Relaxed surfaces of Ti3TaN4 (Pm-3m)

Miller indices refer to the conventional cell with roughly a = 4.3 Å. A slab's termination, or an adsorbate's site, needn't be the most stable one. Unless it was free, the lattice is the bulk crystal's, which may come from another functional.

A (100) slab (8 N, 2 Ta and 6 Ti atoms), relaxed in RPBE with the first 8 atoms held:
16
Lattice="4.3219 0 0 0 4.3219 0 0 0 21.3829" pbc="T T F"
N 2.161 0 6.1
N 0 2.161 6.1
Ta 0 0 6.325
Ti 2.161 2.161 6.355
N 0 0 8.361
Ti 2.161 0 8.361
Ti 0 2.161 8.361
N 2.161 2.161 8.361
N 2.161 0 10.526
N 0 2.161 10.526
Ti 2.161 2.161 10.505
Ta 0 0 10.59
Ti 2.161 0 12.579
Ti 0 2.161 12.579
N 2.161 2.161 12.721
N 0 0 12.787

A (100) slab (8 N, 2 Ta and 6 Ti atoms), relaxed in RPBE with the first 8 atoms held:
16
Lattice="4.3219 0 0 0 4.3219 0 0 0 21.3829" pbc="T T F"
N 0 0 6.138
N 2.161 2.161 6.16
Ti 2.161 0 6.317
Ti 0 2.161 6.317
Ta 0 0 8.361
N 2.161 0 8.361
N 0 2.161 8.361
Ti 2.161 2.161 8.361
N 0 0 10.535
N 2.161 2.161 10.526
Ti 2.161 0 10.551
Ti 0 2.161 10.551
Ti 2.161 2.161 12.543
Ta 0 0 12.573
N 2.161 0 12.8
N 0 2.161 12.8

A (100) slab with H added as an adsorbate (1 H, 16 N, 4 Ta and 12 Ti atoms), relaxed in RPBE with the first 16 atoms held:
33
Lattice="4.3219 4.3219 0 -4.3219 4.3219 0 0 0 21.3829" pbc="T T F"
N 0 0 6.138
N 0 4.322 6.138
N -2.161 2.161 6.16
N 2.161 2.161 6.16
Ti 0 2.161 6.317
Ti -2.161 4.322 6.317
Ti 2.161 4.322 6.317
Ti 0 6.483 6.317
Ta 0 0 8.361
Ti -2.161 2.161 8.361
N 0 2.161 8.361
Ti 2.161 2.161 8.361
N -2.161 4.322 8.361
Ta 0 4.322 8.361
N 2.161 4.322 8.361
N 0 6.483 8.361
N 0 0 10.51
N -2.161 2.161 10.541
N 2.161 2.161 10.541
N 0 4.322 10.549
Ti 0 2.103 10.562
Ti -2.219 4.322 10.562
Ti 2.219 4.322 10.563
Ti 0 6.541 10.562
Ti -2.161 2.161 12.569
Ti 2.161 2.161 12.569
Ta 0.001 4.322 12.564
N 0 2.179 12.776
N -2.143 4.322 12.775
N 2.143 4.322 12.777
Ta 4.321 4.322 12.778
N 0 6.465 12.776
H 0 0 14.595

A (100) slab with H added as an adsorbate (1 H, 16 N, 4 Ta and 12 Ti atoms), relaxed in RPBE with the first 16 atoms held:
33
Lattice="4.3219 4.3219 0 -4.3219 4.3219 0 0 0 21.3829" pbc="T T F"
N 0 2.161 6.1
N -2.161 4.322 6.1
N 2.161 4.322 6.1
N 0 6.483 6.1
Ta 0 0 6.325
Ta 0 4.322 6.325
Ti -2.161 2.161 6.355
Ti 2.161 2.161 6.355
N 0 0 8.361
N -2.161 2.161 8.361
Ti 0 2.161 8.361
N 2.161 2.161 8.361
Ti -2.161 4.322 8.361
N 0 4.322 8.361
Ti 2.161 4.322 8.361
Ti 0 6.483 8.361
Ti -2.129 2.161 10.516
N 0 2.161 10.532
Ti 2.128 2.161 10.516
N -2.161 4.322 10.538
N 2.16 4.322 10.538
N 0 6.483 10.538
Ta -0.001 0.029 10.583
Ta -0.001 4.293 10.583
Ti -2.161 4.324 12.604
Ti 2.16 4.32 12.604
Ti 0.001 6.483 12.577
N -2.147 6.483 12.704
N 2.147 6.483 12.706
Ti -0.003 2.161 12.827
N 0 4.333 12.754
N 0 8.632 12.754
H -0.002 2.161 14.579

A (100) slab with S added as an adsorbate (16 N, 1 S, 4 Ta and 12 Ti atoms), relaxed in RPBE with the first 16 atoms held:
33
Lattice="4.3219 4.3219 0 -4.3219 4.3219 0 0 0 21.3829" pbc="T T F"
N 0 0 6.138
N 0 4.322 6.138
N -2.161 2.161 6.16
N 2.161 2.161 6.16
Ti 0 2.161 6.317
Ti -2.161 4.322 6.317
Ti 2.161 4.322 6.317
Ti 0 6.483 6.317
Ta 0 0 8.361
Ti -2.161 2.161 8.361
N 0 2.161 8.361
Ti 2.161 2.161 8.361
N -2.161 4.322 8.361
Ta 0 4.322 8.361
N 2.161 4.322 8.361
N 0 6.483 8.361
Ti 0 2.094 10.509
N -2.161 2.161 10.523
N 2.161 2.161 10.523
Ti -2.227 4.322 10.509
Ti 2.227 4.322 10.509
Ti 0 6.549 10.51
N 0 0 10.578
N 0 4.322 10.557
Ti -2.161 2.161 12.542
Ti 2.161 2.161 12.542
Ta 0 4.323 12.537
N 0 2.169 12.714
N -2.154 4.323 12.715
N 2.154 4.323 12.715
N 0 6.477 12.716
Ta 0 0.002 13.134
S 0 0.003 15.334

A (100) slab with S added as an adsorbate (16 N, 1 S, 4 Ta and 12 Ti atoms), relaxed in RPBE with the first 16 atoms held:
33
Lattice="4.3219 4.3219 0 -4.3219 4.3219 0 0 0 21.3829" pbc="T T F"
N 0 2.161 6.1
N -2.161 4.322 6.1
N 2.161 4.322 6.1
N 0 6.483 6.1
Ta 0 0 6.325
Ta 0 4.322 6.325
Ti -2.161 2.161 6.355
Ti 2.161 2.161 6.355
N 0 0 8.361
N -2.161 2.161 8.361
Ti 0 2.161 8.361
N 2.161 2.161 8.361
Ti -2.161 4.322 8.361
N 0 4.322 8.361
Ti 2.161 4.322 8.361
Ti 0 6.483 8.361
Ti -2.161 2.2 10.514
N 0.001 2.161 10.535
N -2.161 4.322 10.542
Ti -2.161 6.444 10.511
N -0.001 6.483 10.535
Ta -4.273 4.322 10.551
Ta -0.049 4.322 10.551
N 2.161 4.322 10.562
Ti -0.001 2.162 12.597
Ti 2.161 4.322 12.58
Ti 0.001 6.484 12.597
N 2.161 2.186 12.68
N 0.01 4.322 12.693
N 4.312 4.322 12.693
N 2.161 6.462 12.684
Ti -2.161 4.325 13.198
S -2.161 4.333 15.319

A (100) slab (16 N, 4 Ta and 12 Ti atoms), relaxed in RPBE with the first 16 atoms held:
32
Lattice="4.3219 4.3219 0 -4.3219 4.3219 0 0 0 21.3829" pbc="T T F"
N 0 0 6.138
N 0 4.322 6.138
N -2.161 2.161 6.16
N 2.161 2.161 6.16
Ti 0 2.161 6.317
Ti -2.161 4.322 6.317
Ti 2.161 4.322 6.317
Ti 0 6.483 6.317
Ta 0 0 8.361
Ti -2.161 2.161 8.361
N 0 2.161 8.361
Ti 2.161 2.161 8.361
N -2.161 4.322 8.361
Ta 0 4.322 8.361
N 2.161 4.322 8.361
N 0 6.483 8.361
N 0 0.001 10.538
N -2.161 2.162 10.525
N 2.161 2.162 10.525
N 0 4.322 10.538
Ti 0 2.162 10.554
Ti -2.161 4.323 10.554
Ti 2.161 4.323 10.554
Ti 0 6.484 10.554
Ti -2.161 2.163 12.544
Ti 2.161 2.163 12.544
Ta 0 -0.001 12.577
Ta 0 4.321 12.577
N 0 2.16 12.806
N -2.161 4.324 12.807
N 2.161 4.324 12.807
N 0 6.482 12.807

A (100) slab with CO added as an adsorbate (1 C, 16 N, 1 O, 4 Ta and 12 Ti atoms), relaxed in RPBE with the first 16 atoms held:
34
Lattice="4.3219 4.3219 0 -4.3219 4.3219 0 0 0 21.3829" pbc="T T F"
N 0 0 6.138
N 0 4.322 6.138
N -2.161 2.161 6.16
N 2.161 2.161 6.16
Ti 0 2.161 6.317
Ti -2.161 4.322 6.317
Ti 2.161 4.322 6.317
Ti 0 6.483 6.317
Ta 0 0 8.361
Ti -2.161 2.161 8.361
N 0 2.161 8.361
Ti 2.161 2.161 8.361
N -2.161 4.322 8.361
Ta 0 4.322 8.361
N 2.161 4.322 8.361
N 0 6.483 8.361
N 0 0.001 10.515
N -2.161 2.162 10.538
N 2.161 2.162 10.538
N 0 4.323 10.545
Ti 0 2.103 10.55
Ti -2.22 4.322 10.551
Ti 2.22 4.322 10.55
Ti 0 6.543 10.551
Ti -2.16 2.163 12.548
Ti 2.161 2.162 12.548
Ta 0 4.323 12.554
Ta 0.001 0.001 12.754
N 0 2.202 12.756
N -2.121 4.323 12.756
N 2.121 4.323 12.755
N 0 6.444 12.755
C -4.318 4.32 14.883
O -4.313 4.315 16.049

A (100) slab with CO added as an adsorbate (1 C, 16 N, 1 O, 4 Ta and 12 Ti atoms), relaxed in RPBE with the first 16 atoms held:
34
Lattice="4.3219 4.3219 0 -4.3219 4.3219 0 0 0 21.3829" pbc="T T F"
N 0 2.161 6.1
N -2.161 4.322 6.1
N 2.161 4.322 6.1
N 0 6.483 6.1
Ta 0 0 6.325
Ta 0 4.322 6.325
Ti -2.161 2.161 6.355
Ti 2.161 2.161 6.355
N 0 0 8.361
N -2.161 2.161 8.361
Ti 0 2.161 8.361
N 2.161 2.161 8.361
Ti -2.161 4.322 8.361
N 0 4.322 8.361
Ti 2.161 4.322 8.361
Ti 0 6.483 8.361
Ti -2.161 2.201 10.522
N 0 2.161 10.537
N -2.161 4.322 10.514
N 2.161 4.322 10.538
Ti -2.161 6.443 10.522
N 0 6.483 10.537
Ta -4.284 4.322 10.581
Ta -0.038 4.322 10.582
Ti 0 2.162 12.587
Ti 2.161 4.322 12.572
Ti 0.001 6.482 12.587
N 2.161 2.191 12.707
Ti -2.16 4.322 12.717
N 0.04 4.322 12.75
N 4.282 4.322 12.749
N 2.161 6.453 12.706
C -2.156 4.319 14.862
O -2.151 4.316 16.02
